Relaxed structures from a DFT study of these cases, among others:
- tricarbonyl(trimethylenemethane)ruthenium adsorbed on a full inhibitor layer of acetylacetone (enol) (bound by Hacac + OH* → C5H7O2* + H2O; 2.8 per nm²) on wurtzite CoO(0001) with 5.7 bridging OH per nm² (a model of cobalt's native oxide)
- the reaction Ru(tmm)(CO)3 → C7H5O3Ru* + H* (by C-H scission, and then H2O leaves to the gas; Ru(tmm)(CO)3 = tricarbonyl(trimethylenemethane)ruthenium) at a full inhibitor layer of acetylacetone (enol) (bound by Hacac + OH* → C5H7O2* + H2O; 2.8 per nm²) on wurtzite CoO(0001) with 5.7 bridging OH per nm² (a model of cobalt's native oxide)
- the reaction O-H* + Ru(tmm)(CO)3 → O-Ru(CO)3(tmm·H)* (Ru(tmm)(CO)3 = tricarbonyl(trimethylenemethane)ruthenium) at a full inhibitor layer of acetylacetone (enol) (bound by Hacac + OH* → C5H7O2* + H2O; 2.8 per nm²) on wurtzite CoO(0001) with 5.7 bridging OH per nm² (a model of cobalt's native oxide)
- the reaction Ru(tmm)(CO)3 → Ru(tmm)(CO)2* + CO (Ru(tmm)(CO)3 = tricarbonyl(trimethylenemethane)ruthenium) at a full inhibitor layer of acetylacetone (enol) (bound by Hacac + OH* → C5H7O2* + H2O; 2.8 per nm²) on wurtzite CoO(0001) with 5.7 bridging OH per nm² (a model of cobalt's native oxide)
- the reaction [C5H7O2]* + Ru(tmm)(CO)3 → [C5H7O2]Ru(tmm)(CO)2* + CO (Ru(tmm)(CO)3 = tricarbonyl(trimethylenemethane)ruthenium) at a full inhibitor layer of acetylacetone (enol) (bound by Hacac + OH* → C5H7O2* + H2O; 2.8 per nm²) on wurtzite CoO(0001) with 5.7 bridging OH per nm² (a model of cobalt's native oxide)
- tricarbonyl(trimethylenemethane)ruthenium adsorbed on a full inhibitor layer of acetylacetone (enol) (bound by Hacac + OH* → C5H7O2* + H2O; 2.8 per nm²), less one molecule per cell, on wurtzite CoO(0001) with 5.7 bridging OH per nm² (a model of cobalt's native oxide)
- the reaction Ru(tmm)(CO)3 → C7H5O3Ru* + H* (by C-H scission, and then H2O leaves to the gas; Ru(tmm)(CO)3 = tricarbonyl(trimethylenemethane)ruthenium) at a full inhibitor layer of acetylacetone (enol) (bound by Hacac + OH* → C5H7O2* + H2O; 2.8 per nm²), less one molecule per cell, on wurtzite CoO(0001) with 5.7 bridging OH per nm² (a model of cobalt's native oxide)
- the reaction O-H* + Ru(tmm)(CO)3 → O-Ru(CO)3(tmm·H)* (Ru(tmm)(CO)3 = tricarbonyl(trimethylenemethane)ruthenium) at a full inhibitor layer of acetylacetone (enol) (bound by Hacac + OH* → C5H7O2* + H2O; 2.8 per nm²), less one molecule per cell, on wurtzite CoO(0001) with 5.7 bridging OH per nm² (a model of cobalt's native oxide)

They can include metastable forms and reference structures, such as a clean host or a free molecule. Learned potentials proposed many of the starting structures, and made any amorphous part.

A slab (C27Co48H46O63Ru), relaxed in r2SCAN+rVV10 with the first 40 atoms held:
185
Lattice="12.7368 0 0 -6.3684 11.0304 0 0 0 30" pbc="T T F"
H 1.754 0.906 6
H 8.122 0.905 6.001
H 0.161 3.662 6
H 6.529 3.664 6.001
H -1.429 6.42 6.001
H 4.937 6.42 6
H -3.023 9.176 6.001
H 3.343 9.177 6.001
O 1.616 0.841 6.953
O 7.983 0.842 6.953
O 4.662 0.851 7.036
O 11.029 0.853 7.035
O 0.023 3.599 6.952
O 3.07 3.609 7.035
O 6.391 3.6 6.953
O 9.437 3.61 7.036
O -1.568 6.356 6.953
O 1.477 6.366 7.035
O 4.799 6.357 6.953
O 7.845 6.368 7.035
O -3.161 9.113 6.953
O -0.115 9.124 7.035
O 3.206 9.114 6.953
O 6.253 9.125 7.036
Co -0.131 1.685 7.573
Co 6.237 1.686 7.574
Co -1.722 4.443 7.574
Co 4.645 4.444 7.575
Co -3.314 7.199 7.574
Co 3.053 7.201 7.575
Co -4.906 9.958 7.574
Co 1.461 9.959 7.574
Co 3.227 1.888 7.74
Co 9.595 1.89 7.74
Co 1.635 4.645 7.739
Co 8.002 4.647 7.74
Co 0.044 7.403 7.741
Co 6.411 7.405 7.74
Co -1.549 10.16 7.74
Co 4.818 10.162 7.739
O -0.046 1.858 9.524
O -1.679 4.601 9.512
O 4.745 4.558 9.516
O 3.149 7.344 9.529
O -3.271 7.41 9.506
O 1.532 10.112 9.52
O -4.825 10.209 9.516
O 6.317 1.807 9.555
O 3.236 1.776 9.708
O 9.543 1.874 9.7
O 1.609 4.549 9.69
O 7.908 4.623 9.708
O 0.031 7.278 9.678
O 6.34 7.398 9.684
O -1.559 10.117 9.683
O 4.706 10.14 9.678
Co -1.682 6.452 10.102
Co -3.237 9.257 10.134
Co 7.922 0.908 10.205
Co 6.299 3.636 10.238
Co -0.081 3.698 10.176
Co 4.729 6.389 10.15
Co 3.097 9.18 10.198
Co 1.537 1.003 10.261
Co 3.213 3.626 10.347
Co 7.939 6.486 10.331
Co 0.003 9.143 10.299
Co 6.349 9.279 10.251
Co 11.147 0.958 10.353
Co 9.519 3.718 10.378
Co 1.631 6.387 10.358
Co 4.806 0.883 10.477
O -1.787 6.501 12.012
O 8.041 0.811 12.137
O -0.182 3.746 12.087
O 4.835 6.265 12.072
O 3.098 9.104 12.133
O -3.226 9.335 12.051
O 1.505 1.134 12.22
O 6.318 3.549 12.196
O -0.002 8.959 12.235
O 6.353 9.351 12.216
O 11.175 0.899 12.306
O 3.258 3.561 12.289
O 9.457 3.778 12.347
O 1.708 6.311 12.348
O 7.901 6.577 12.324
O 4.86 0.773 12.476
Co -4.777 10.285 12.63
Co 6.216 7.466 12.708
Co 1.559 4.4 12.831
Co 7.822 4.676 12.807
Co -0.046 7.092 12.762
Co 3.323 7.299 12.773
Co -3.215 7.544 12.785
Co 6.494 1.741 12.868
Co -1.659 4.752 12.86
Co 1.53 10.006 12.859
Co 9.529 1.81 12.97
Co -0.093 2.011 13.038
Co 4.807 4.519 13.015
Co 4.653 10.09 12.961
Co 3.192 1.748 13.09
Co -1.577 9.876 13.106
O 4.763 8.189 13.995
O -0.652 5.842 14.229
O 7.964 2.263 14.343
O 0.972 3.246 14.313
O 6.519 5.077 14.339
O -2.213 8.341 14.302
O -3.798 10.907 14.281
O 10.839 2.444 14.438
O 0.282 10.383 14.426
O 3.133 10.632 14.359
O 3.73 5.22 14.576
H -1.587 7.674 14.623
H -0.009 5.325 14.73
H 1.674 2.93 14.887
H 4.888 7.954 14.919
O 3.721 2.27 15.003
H 7.059 9.365 15.207
H 8.429 6.596 15.304
C 6.513 5.688 15.464
C -4.164 10.844 15.505
C 8.093 2.487 15.593
C 3.006 10.401 15.606
C 10.61 2.547 15.687
C 4.021 5.786 15.667
C 0.501 10.278 15.68
H 5.973 2.643 15.761
H -4.154 8.787 15.867
C -4.883 9.601 15.924
H 5.113 10.662 15.862
C 7.849 6.031 16.044
H 2.46 7.196 15.994
C 3.289 1.943 16.149
C 5.333 6.019 16.143
C 9.327 2.631 16.249
H 8.41 5.11 16.231
H 5.005 0.022 16.324
H -0.233 1.78 16.3
H -1.302 9.318 16.29
C 1.775 10.243 16.261
C 2.505 0.808 16.431
C 6.842 2.557 16.412
H 2.051 5.55 16.45
C 4.261 10.287 16.428
H -0.39 3.503 16.474
C 2.853 6.29 16.472
C -0.933 2.563 16.597
H -1.449 6.912 16.632
C -0.714 10.204 16.551
H 4.451 9.239 16.683
H -5.291 9.665 16.932
H 6.748 1.648 17.013
H 4.293 3.639 17.015
H 7.776 6.607 16.965
H 6.87 3.399 17.107
H -2.036 5.231 17.059
H 5.436 6.493 17.111
H 9.274 2.743 17.326
C 3.621 2.841 17.315
H 1.817 10.117 17.336
C -1.486 6.114 17.362
H 4.167 10.838 17.365
H 2.192 0.659 17.455
H 3.115 6.527 17.503
H -1.215 2.431 17.64
H -0.477 10.205 17.614
H 2.699 3.279 17.71
H 0.23 8.034 18.045
H 4.071 2.266 18.128
C -0.421 5.984 18.305
C 0.145 7.219 18.753
O -3.169 9.546 18.822
C -2.721 8.514 19.038
H -1.155 4.101 19.095
C -0.626 5.013 19.335
Ru -1.954 6.809 19.446
H 0.88 7.196 19.549
O 8.167 5.239 19.604
C 9.136 5.849 19.576
H 0.094 4.949 20.143
C -1.689 7.156 21.309
O -1.499 7.346 22.422

A slab (C27Co48H46O63Ru), relaxed in r2SCAN+rVV10 with the first 40 atoms held:
185
Lattice="12.7368 0 0 -6.3684 11.0304 0 0 0 30" pbc="T T F"
H 1.754 0.906 6
H 8.122 0.905 6.001
H 0.161 3.662 6
H 6.529 3.664 6.001
H -1.429 6.42 6.001
H 4.937 6.42 6
H -3.023 9.176 6.001
H 3.343 9.177 6.001
O 1.616 0.841 6.953
O 7.983 0.842 6.953
O 4.662 0.851 7.036
O 11.029 0.853 7.035
O 0.023 3.599 6.952
O 3.07 3.609 7.035
O 6.391 3.6 6.953
O 9.437 3.61 7.036
O -1.568 6.356 6.953
O 1.477 6.366 7.035
O 4.799 6.357 6.953
O 7.845 6.368 7.035
O -3.161 9.113 6.953
O -0.115 9.124 7.035
O 3.206 9.114 6.953
O 6.253 9.125 7.036
Co -0.131 1.685 7.573
Co 6.237 1.686 7.574
Co -1.722 4.443 7.574
Co 4.645 4.444 7.575
Co -3.314 7.199 7.574
Co 3.053 7.201 7.575
Co -4.906 9.958 7.574
Co 1.461 9.959 7.574
Co 3.227 1.888 7.74
Co 9.595 1.89 7.74
Co 1.635 4.645 7.739
Co 8.002 4.647 7.74
Co 0.044 7.403 7.741
Co 6.411 7.405 7.74
Co -1.549 10.16 7.74
Co 4.818 10.162 7.739
O -0.046 1.858 9.524
O -1.679 4.602 9.512
O 4.744 4.558 9.516
O 3.148 7.345 9.529
O -3.271 7.409 9.507
O 1.532 10.111 9.52
O -4.825 10.208 9.516
O 6.318 1.807 9.555
O 3.237 1.777 9.708
O 9.545 1.874 9.701
O 1.609 4.549 9.69
O 7.908 4.623 9.707
O 0.03 7.279 9.678
O 6.34 7.398 9.685
O -1.559 10.116 9.683
O 4.706 10.142 9.679
Co -1.682 6.452 10.104
Co -3.237 9.255 10.134
Co 7.923 0.908 10.204
Co 6.299 3.636 10.237
Co -0.081 3.699 10.177
Co 4.728 6.389 10.151
Co 3.097 9.181 10.199
Co 1.538 1.003 10.256
Co 3.213 3.627 10.347
Co 7.938 6.486 10.332
Co 0.003 9.143 10.3
Co 6.348 9.279 10.251
Co 11.147 0.959 10.357
Co 9.519 3.719 10.376
Co 1.631 6.387 10.357
Co 4.807 0.882 10.476
O -1.787 6.499 12.014
O 8.044 0.811 12.137
O -0.182 3.749 12.088
O 4.833 6.263 12.073
O 3.097 9.105 12.134
O -3.226 9.332 12.051
O 1.507 1.13 12.215
O 6.317 3.547 12.194
O -0.002 8.96 12.236
O 6.351 9.351 12.215
O 11.177 0.902 12.311
O 3.258 3.561 12.289
O 9.456 3.781 12.344
O 1.706 6.312 12.348
O 7.899 6.576 12.326
O 4.861 0.771 12.475
Co -4.777 10.282 12.628
Co 6.213 7.466 12.707
Co 1.56 4.401 12.832
Co 7.819 4.675 12.806
Co -0.047 7.092 12.764
Co 3.322 7.299 12.772
Co -3.215 7.542 12.786
Co 6.495 1.739 12.866
Co -1.659 4.751 12.865
Co 1.53 10.007 12.862
Co 9.529 1.815 12.968
Co -0.085 2.011 13.034
Co 4.807 4.517 13.018
Co 4.652 10.092 12.962
Co 3.193 1.747 13.086
Co -1.578 9.875 13.107
O 4.762 8.19 13.995
O -0.653 5.845 14.233
O 7.965 2.266 14.343
O 0.975 3.238 14.309
O 6.514 5.065 14.341
O -2.215 8.341 14.303
O -3.799 10.906 14.279
O 10.836 2.464 14.434
O 0.281 10.386 14.428
O 3.131 10.633 14.36
O 3.725 5.222 14.577
H -1.589 7.675 14.625
H -0.008 5.33 14.734
H 1.675 2.922 14.886
H 4.889 7.949 14.918
O 3.727 2.267 14.996
H 7.045 9.378 15.208
H 8.423 6.595 15.298
C 6.509 5.683 15.461
C -4.168 10.848 15.502
C 8.095 2.474 15.595
C 3.005 10.405 15.607
C 10.611 2.555 15.684
C 4.017 5.788 15.666
C 0.5 10.281 15.682
H 5.97 2.516 15.772
H -4.171 8.79 15.868
C -4.894 9.609 15.923
H 5.106 10.699 15.872
C 7.847 6.026 16.037
H 2.461 7.203 15.997
C 3.29 1.945 16.143
C 5.331 6.02 16.14
H 8.409 5.105 16.219
H 5.021 0.043 16.35
H -0.225 1.799 16.29
C 9.328 2.621 16.251
H -1.319 9.34 16.273
C 1.775 10.245 16.263
C 2.501 0.814 16.426
C 6.845 2.53 16.42
C 4.261 10.295 16.428
H -0.396 3.52 16.475
H 2.047 5.557 16.451
C 2.852 6.295 16.474
C -0.931 2.575 16.592
H -1.471 6.897 16.633
C -0.714 10.208 16.554
H 4.471 9.244 16.655
H -5.301 9.678 16.931
H 6.827 3.43 17.039
H 4.306 3.635 17.006
H 7.776 6.598 16.961
H 6.81 1.675 17.099
H -2.073 5.225 17.075
H 5.436 6.498 17.106
H 9.276 2.72 17.329
C 3.625 2.845 17.307
H 1.816 10.12 17.338
H 2.186 0.67 17.45
C -1.516 6.107 17.371
H 4.157 10.82 17.379
H 3.116 6.53 17.505
H -1.21 2.435 17.636
H -0.475 10.181 17.616
H 2.705 3.294 17.695
H 0.218 8.014 18.037
H 4.066 2.269 18.124
C -0.451 5.974 18.314
C 0.127 7.206 18.752
O -3.168 9.562 18.808
C -2.727 8.529 19.031
H -1.203 4.103 19.119
C -0.664 5.012 19.351
Ru -1.977 6.821 19.449
H 0.861 7.183 19.548
O 8.126 5.285 19.621
C 9.103 5.883 19.588
H 0.055 4.947 20.159
C -1.709 7.18 21.31
O -1.512 7.374 22.42

A slab (C27Co48H46O63Ru), relaxed in r2SCAN+rVV10 with the first 40 atoms held:
185
Lattice="12.7368 0 0 -6.3684 11.0304 0 0 0 30" pbc="T T F"
H 1.754 0.906 6
H 8.122 0.905 6.001
H 0.161 3.662 6
H 6.529 3.664 6.001
H -1.429 6.42 6.001
H 4.937 6.42 6
H -3.023 9.176 6.001
H 3.343 9.177 6.001
O 1.616 0.841 6.953
O 7.983 0.842 6.953
O 4.662 0.851 7.036
O 11.029 0.853 7.035
O 0.023 3.599 6.952
O 3.07 3.609 7.035
O 6.391 3.6 6.953
O 9.437 3.61 7.036
O -1.568 6.356 6.953
O 1.477 6.366 7.035
O 4.799 6.357 6.953
O 7.845 6.368 7.035
O -3.161 9.113 6.953
O -0.115 9.124 7.035
O 3.206 9.114 6.953
O 6.253 9.125 7.036
Co -0.131 1.685 7.573
Co 6.237 1.686 7.574
Co -1.722 4.443 7.574
Co 4.645 4.444 7.575
Co -3.314 7.199 7.574
Co 3.053 7.201 7.575
Co -4.906 9.958 7.574
Co 1.461 9.959 7.574
Co 3.227 1.888 7.74
Co 9.595 1.89 7.74
Co 1.635 4.645 7.739
Co 8.002 4.647 7.74
Co 0.044 7.403 7.741
Co 6.411 7.405 7.74
Co -1.549 10.16 7.74
Co 4.818 10.162 7.739
O -0.048 1.855 9.523
O -1.682 4.602 9.511
O 4.743 4.56 9.515
O 3.146 7.344 9.53
O -3.271 7.412 9.506
O 1.532 10.11 9.519
O -4.824 10.207 9.516
O 6.317 1.806 9.555
O 3.236 1.779 9.708
O 9.546 1.872 9.701
O 1.61 4.549 9.691
O 7.91 4.623 9.709
O 0.029 7.276 9.678
O 6.338 7.399 9.684
O -1.559 10.117 9.683
O 4.707 10.145 9.678
Co -1.684 6.452 10.104
Co -3.237 9.257 10.139
Co 7.924 0.907 10.204
Co 6.298 3.637 10.232
Co -0.083 3.697 10.169
Co 4.727 6.39 10.153
Co 3.098 9.182 10.195
Co 1.538 1.002 10.256
Co 7.938 6.487 10.328
Co 0.003 9.141 10.295
Co 6.348 9.279 10.25
Co 11.146 0.959 10.364
Co 3.213 3.627 10.35
Co 9.521 3.715 10.379
Co 1.629 6.387 10.36
Co 4.806 0.884 10.475
O -1.794 6.498 12.013
O 8.039 0.807 12.134
O -0.185 3.75 12.079
O 4.83 6.266 12.075
O 3.101 9.104 12.129
O -3.226 9.337 12.056
O 1.51 1.13 12.212
O 6.315 3.549 12.188
O -0.001 8.954 12.231
O 6.352 9.352 12.213
O 11.18 0.903 12.318
O 3.26 3.564 12.294
O 9.455 3.771 12.347
O 7.897 6.58 12.32
O 1.702 6.312 12.351
O 4.852 0.773 12.474
Co -4.779 10.283 12.636
Co 6.213 7.469 12.707
Co 1.557 4.398 12.823
Co 7.823 4.675 12.794
Co -0.055 7.091 12.771
Co 3.319 7.302 12.774
Co -3.219 7.543 12.788
Co 6.489 1.74 12.86
Co -1.664 4.748 12.857
Co 1.53 9.999 12.856
Co 9.522 1.803 12.984
Co -0.082 2.015 13.026
Co 4.814 4.518 13.018
Co 4.654 10.093 12.965
Co 3.191 1.747 13.092
Co -1.573 9.871 13.103
O 4.759 8.195 13.995
O -0.651 5.828 14.231
O 7.928 2.247 14.334
O 0.962 3.243 14.308
O 6.548 5.068 14.339
O -2.225 8.344 14.307
O 3.107 10.634 14.35
O -3.831 10.914 14.297
O 0.263 10.391 14.406
O 10.808 2.438 14.462
O 3.764 5.22 14.59
H 0.014 5.304 14.696
H -1.62 7.678 14.668
H 1.671 2.925 14.872
H 4.896 7.959 14.917
O 3.678 2.276 15.016
H 6.997 9.401 15.226
H 8.452 6.64 15.26
C 6.556 5.7 15.451
C -4.198 10.849 15.519
C 8.042 2.501 15.579
C 2.975 10.442 15.603
H 5.915 2.609 15.735
C 10.554 2.619 15.697
C 4.066 5.803 15.67
C 0.471 10.316 15.664
H -4.213 8.786 15.847
C -4.928 9.611 15.931
H 5.064 10.794 15.881
C 7.898 6.06 16.008
H 2.55 7.259 16.016
C 5.381 6.039 16.135
C 3.243 1.953 16.163
C 9.264 2.686 16.242
H 8.482 5.15 16.179
H -1.413 9.467 16.194
H 5.041 0.163 16.344
H -0.373 3.572 16.287
C 1.74 10.298 16.256
C 2.473 0.81 16.449
C 6.786 2.584 16.389
H 2.082 5.617 16.424
C 4.228 10.359 16.429
C 2.908 6.327 16.474
C -0.757 10.279 16.519
H -0.381 1.857 16.551
C -1.009 2.75 16.622
H 4.468 9.311 16.64
H -0.67 7.442 16.832
H -1.008 5.644 16.903
H 7.831 6.63 16.933
H -5.316 9.663 16.947
H 6.794 3.471 17.027
H 4.282 3.624 17.033
H 6.718 1.717 17.051
H 5.489 6.532 17.093
C 3.543 2.879 17.316
H 9.196 2.858 17.308
H 1.776 10.204 17.334
C -0.683 6.535 17.424
H 4.107 10.867 17.387
H 2.16 0.659 17.474
H 3.166 6.53 17.514
H 2.623 3.395 17.61
H -0.538 10.198 17.583
H -1.325 2.894 17.655
H 3.889 2.321 18.188
C 0.227 6.428 18.521
H 0.497 8.571 18.669
H -0.227 4.341 18.891
O -3.188 9.327 18.856
O 8.852 4.792 19.113
C -2.598 8.373 19.081
C -3.041 5.556 19.241
C 0.464 7.647 19.231
C 0.06 5.276 19.352
Ru -1.597 6.787 19.456
H 1.054 7.615 20.139
H 0.641 5.204 20.263
C -1.696 6.908 21.363
O -1.722 6.975 22.505

A slab (C20Co48H40O60), relaxed in r2SCAN+rVV10 with the first 40 atoms held:
168
Lattice="12.7368 0 0 -6.3684 11.0304 0 0 0 25" pbc="T T F"
H 1.754 0.906 6.001
H 8.122 0.905 6.001
H 0.161 3.662 6
H 6.529 3.664 6.001
H -1.429 6.42 6.001
H 4.937 6.42 6.001
H -3.023 9.176 6.001
H 3.343 9.177 6.001
O 1.616 0.841 6.953
O 7.983 0.842 6.953
O 4.662 0.851 7.036
O 11.029 0.853 7.035
O 0.023 3.599 6.952
O 3.07 3.609 7.035
O 6.391 3.6 6.953
O 9.437 3.61 7.036
O -1.568 6.356 6.953
O 1.477 6.366 7.035
O 4.799 6.357 6.953
O 7.845 6.368 7.035
O -3.161 9.113 6.953
O -0.115 9.124 7.035
O 3.206 9.114 6.953
O 6.253 9.125 7.036
Co -0.131 1.685 7.573
Co 6.237 1.686 7.574
Co -1.722 4.443 7.574
Co 4.645 4.444 7.574
Co -3.314 7.199 7.574
Co 3.053 7.201 7.574
Co -4.906 9.958 7.574
Co 1.461 9.959 7.574
Co 3.227 1.888 7.74
Co 9.595 1.89 7.74
Co 1.635 4.645 7.739
Co 8.002 4.647 7.74
Co 0.044 7.403 7.741
Co 6.411 7.405 7.739
Co -1.549 10.16 7.74
Co 4.818 10.162 7.739
O -0.042 1.861 9.524
O -1.682 4.6 9.511
O 4.742 4.562 9.515
O 3.146 7.35 9.531
O -3.271 7.406 9.507
O 1.53 10.113 9.519
O -4.821 10.203 9.514
O 6.318 1.803 9.556
O 3.247 1.778 9.707
O 9.548 1.874 9.702
O 1.613 4.553 9.691
O 7.91 4.623 9.707
O 0.027 7.28 9.678
O 6.337 7.398 9.684
O -1.558 10.115 9.684
O 4.708 10.154 9.68
Co -1.683 6.449 10.107
Co -3.235 9.251 10.135
Co 7.927 0.909 10.208
Co 1.546 0.999 10.241
Co 6.299 3.636 10.227
Co -0.081 3.704 10.171
Co 4.725 6.391 10.154
Co 3.098 9.189 10.194
Co 6.347 9.279 10.244
Co 3.213 3.627 10.347
Co 7.936 6.485 10.331
Co 0.004 9.143 10.302
Co 11.15 0.969 10.367
Co 9.52 3.718 10.383
Co 1.628 6.391 10.359
Co 4.811 0.877 10.48
O -1.791 6.487 12.015
O 8.047 0.811 12.139
O -0.181 3.766 12.081
O 4.82 6.268 12.076
O 3.103 9.121 12.129
O -3.228 9.322 12.051
O 1.526 1.111 12.196
O 6.307 3.546 12.183
O 0.004 8.962 12.239
O 6.344 9.348 12.207
O 11.192 0.935 12.327
O 3.252 3.555 12.291
O 9.445 3.777 12.349
O 7.886 6.573 12.324
O 1.698 6.321 12.351
O 4.859 0.754 12.485
Co -4.782 10.266 12.63
Co 6.204 7.467 12.717
Co 1.561 4.408 12.833
Co 7.81 4.672 12.803
Co -0.059 7.095 12.776
Co 3.314 7.317 12.763
Co -3.222 7.527 12.783
Co 6.488 1.737 12.855
Co -1.669 4.742 12.877
Co 1.532 10.012 12.874
Co 4.662 10.113 12.947
Co 9.523 1.813 13.005
Co -0.045 2.022 12.993
Co 4.803 4.513 13.01
Co 3.195 1.737 13.086
Co -1.577 9.856 13.108
O 4.757 8.202 13.998
O -0.652 5.837 14.243
O 7.901 2.245 14.331
O 0.972 3.216 14.297
O 6.501 5.063 14.337
O -2.227 8.331 14.293
O 3.146 10.685 14.326
O -3.837 10.898 14.287
O 10.752 2.539 14.487
O 0.314 10.323 14.476
O 3.709 5.203 14.568
H 0.011 5.315 14.713
H -1.627 7.672 14.673
H 1.687 2.905 14.859
H 4.872 7.951 14.921
O 3.667 2.26 15.013
H 7.039 9.35 15.246
H 8.399 6.591 15.302
C 6.49 5.678 15.46
C -4.153 10.796 15.519
C 7.987 2.486 15.583
C 3.066 10.488 15.584
H 5.869 2.673 15.694
C 10.486 2.737 15.714
C 3.997 5.784 15.652
C 0.578 10.191 15.717
H -4.147 8.731 15.8
H 5.136 10.985 15.79
H 2.441 7.204 15.944
C -4.863 9.547 15.928
C 7.823 6.023 16.042
C 5.307 6.016 16.13
C 3.28 1.904 16.167
H 8.389 5.104 16.224
C 9.192 2.715 16.259
H -1.099 9.042 16.347
C 1.867 10.248 16.268
C 6.713 2.51 16.363
H -0.68 4.001 16.373
H 2.026 5.567 16.435
C 2.829 6.307 16.444
C 4.349 10.5 16.371
C 2.554 0.736 16.461
H -0.296 2.3 16.456
H -1.336 10.76 16.456
C -1.095 3.023 16.63
H 4.667 9.475 16.587
C -0.596 9.972 16.623
H 6.576 1.548 16.866
H 4.236 3.635 17.016
H 7.747 6.598 16.964
H -5.222 9.576 16.957
H 6.732 3.281 17.135
H 5.406 6.504 17.092
C 3.583 2.824 17.325
H 9.111 2.886 17.325
H 1.943 10.116 17.34
H 4.224 11.017 17.323
H 2.268 0.569 17.491
H 3.091 6.567 17.469
H -1.392 3.021 17.677
H 2.647 3.247 17.702
H -0.316 9.945 17.675
H 4.041 2.275 18.151

A slab (C27Co48H46O63Ru), relaxed in r2SCAN+rVV10 with the first 40 atoms held:
185
Lattice="12.7368 0 0 -6.3684 11.0304 0 0 0 30" pbc="T T F"
H 1.754 0.906 6
H 8.122 0.905 6.001
H 0.161 3.662 6
H 6.529 3.664 6.001
H -1.429 6.42 6.001
H 4.937 6.42 6
H -3.023 9.176 6.001
H 3.343 9.177 6.001
O 1.616 0.841 6.953
O 7.983 0.842 6.953
O 4.662 0.851 7.036
O 11.029 0.853 7.035
O 0.023 3.599 6.952
O 3.07 3.609 7.035
O 6.391 3.6 6.953
O 9.437 3.61 7.036
O -1.568 6.356 6.953
O 1.477 6.366 7.035
O 4.799 6.357 6.953
O 7.845 6.368 7.035
O -3.161 9.113 6.953
O -0.115 9.124 7.035
O 3.206 9.114 6.953
O 6.253 9.125 7.036
Co -0.131 1.685 7.573
Co 6.237 1.686 7.574
Co -1.722 4.443 7.574
Co 4.645 4.444 7.575
Co -3.314 7.199 7.574
Co 3.053 7.201 7.575
Co -4.906 9.958 7.574
Co 1.461 9.959 7.574
Co 3.227 1.888 7.74
Co 9.595 1.89 7.74
Co 1.635 4.645 7.739
Co 8.002 4.647 7.74
Co 0.044 7.403 7.741
Co 6.411 7.405 7.74
Co -1.549 10.16 7.74
Co 4.818 10.162 7.739
O -0.054 1.839 9.53
O 6.342 1.835 9.519
O -1.661 4.635 9.516
O 4.745 4.57 9.505
O 3.148 7.331 9.519
O -3.264 7.354 9.517
O 1.534 10.066 9.533
O -4.804 10.167 9.527
O 3.206 1.783 9.688
O 9.589 1.878 9.696
O 1.596 4.573 9.684
O 7.92 4.647 9.701
O 0.006 7.314 9.706
O 6.368 7.41 9.69
O -1.573 10.093 9.708
O 4.748 10.158 9.678
Co 7.952 0.911 10.096
Co 4.75 6.407 10.134
Co -0.08 3.685 10.167
Co 6.314 3.668 10.205
Co -1.684 6.456 10.207
Co -3.247 9.179 10.156
Co 3.16 9.166 10.171
Co 1.527 0.972 10.251
Co 3.201 3.643 10.307
Co 9.531 3.733 10.349
Co 6.352 9.277 10.323
Co 4.812 0.92 10.362
Co 11.162 0.944 10.435
Co 1.616 6.409 10.361
Co 7.939 6.489 10.4
Co 0.001 9.148 10.368
O 8.029 0.813 12.02
O 4.854 6.26 12.04
O 6.334 3.538 12.142
O -0.146 3.716 12.073
O -1.763 6.511 12.132
O -3.205 9.064 12.106
O 3.235 9.08 12.091
O 1.516 1.052 12.21
O 3.244 3.548 12.234
O 9.441 3.8 12.305
O 1.685 6.36 12.344
O 6.356 9.33 12.279
O 4.87 0.867 12.35
O 11.156 0.883 12.384
O 7.909 6.556 12.396
O -0.046 9.036 12.401
Co -4.717 10.192 12.531
Co 1.628 10.01 12.601
Co 6.53 1.748 12.795
Co 1.583 4.422 12.835
Co 7.807 4.658 12.839
Co 3.35 7.273 12.792
Co 6.218 7.44 12.776
Co -1.676 10.028 12.754
Co 9.527 1.835 12.908
Co 4.802 4.493 12.946
Co -1.641 4.689 12.876
Co -0.05 7.1 12.866
Co -0.064 1.984 13.041
Co 3.176 1.761 13.063
Co -3.2 7.387 13.127
Co 4.65 10.077 13.243
O 4.761 8.091 14.055
O -3.457 10.804 14.078
O -0.528 5.682 14.234
O 7.979 2.196 14.257
O 10.819 2.667 14.349
O 1.054 3.175 14.274
O 6.371 5.014 14.288
O 2.6 10.403 14.275
O 3.551 5.219 14.375
H 0.114 5.089 14.653
H 7.056 9.544 14.743
H 1.736 2.871 14.879
O 3.785 2.213 14.974
H -1.848 6.74 14.964
O -2.577 7.386 15.025
H 4.77 7.911 15
H 0.911 8.37 15.088
O 5.147 10.755 15.163
H -4.275 8.6 15.287
H 0.253 9.978 15.287
C -3.985 10.69 15.259
C 2.385 9.878 15.428
C 8.124 2.202 15.536
C 6.285 5.421 15.503
C -4.86 9.505 15.463
C 10.611 2.599 15.605
C 3.792 5.566 15.573
H 8.217 6.286 15.746
C 1.028 9.301 15.661
H 6.094 2.651 15.916
H 1.998 6.628 15.927
C 3.391 1.755 16.089
C 5.071 5.704 16.135
H 6.523 0.983 16.23
H -0.189 2.019 16.23
C 9.346 2.385 16.185
H 8.099 4.619 16.237
C 7.557 5.568 16.248
C 2.608 0.591 16.253
C 6.878 2.013 16.331
H -0.482 3.736 16.345
C 4.636 10.42 16.266
C 2.592 5.853 16.417
C 3.349 9.854 16.422
C -0.941 2.759 16.508
H 1.962 4.96 16.466
H -0.198 6.059 16.502
H -5.292 9.473 16.455
H 0.842 9.081 16.707
H -2.377 4.915 16.927
H 4.276 3.427 17.11
H 2.237 0.376 17.247
H 5.124 6.012 17.171
H -0.026 0.14 17.342
H 9.314 2.356 17.266
C 3.734 2.514 17.34
H 7.399 5.882 17.275
Ru -2.337 7.71 17.349
H 7.017 2.224 17.39
H 2.842 6.175 17.427
C -0.362 6.629 17.405
H 3.06 9.512 17.407
C -1.686 9.459 17.462
C 5.422 10.63 17.536
H -1.203 2.662 17.559
C -2.477 5.514 17.822
H 0.471 7.213 17.775
O -1.219 10.475 17.768
H 2.816 2.755 17.884
H 4.334 1.879 17.996
C -4.037 8.096 18.001
H 5.665 9.665 17.987
H 11.19 0.15 18.264
C -1.342 6.195 18.34
H 9.458 5.247 18.499
O 7.731 8.255 18.619
C -1.659 7.188 19.336
C 1.06 4.267 19.422
H -0.858 7.812 19.716
H -2.455 6.98 20.042
O 1.282 5.071 20.18
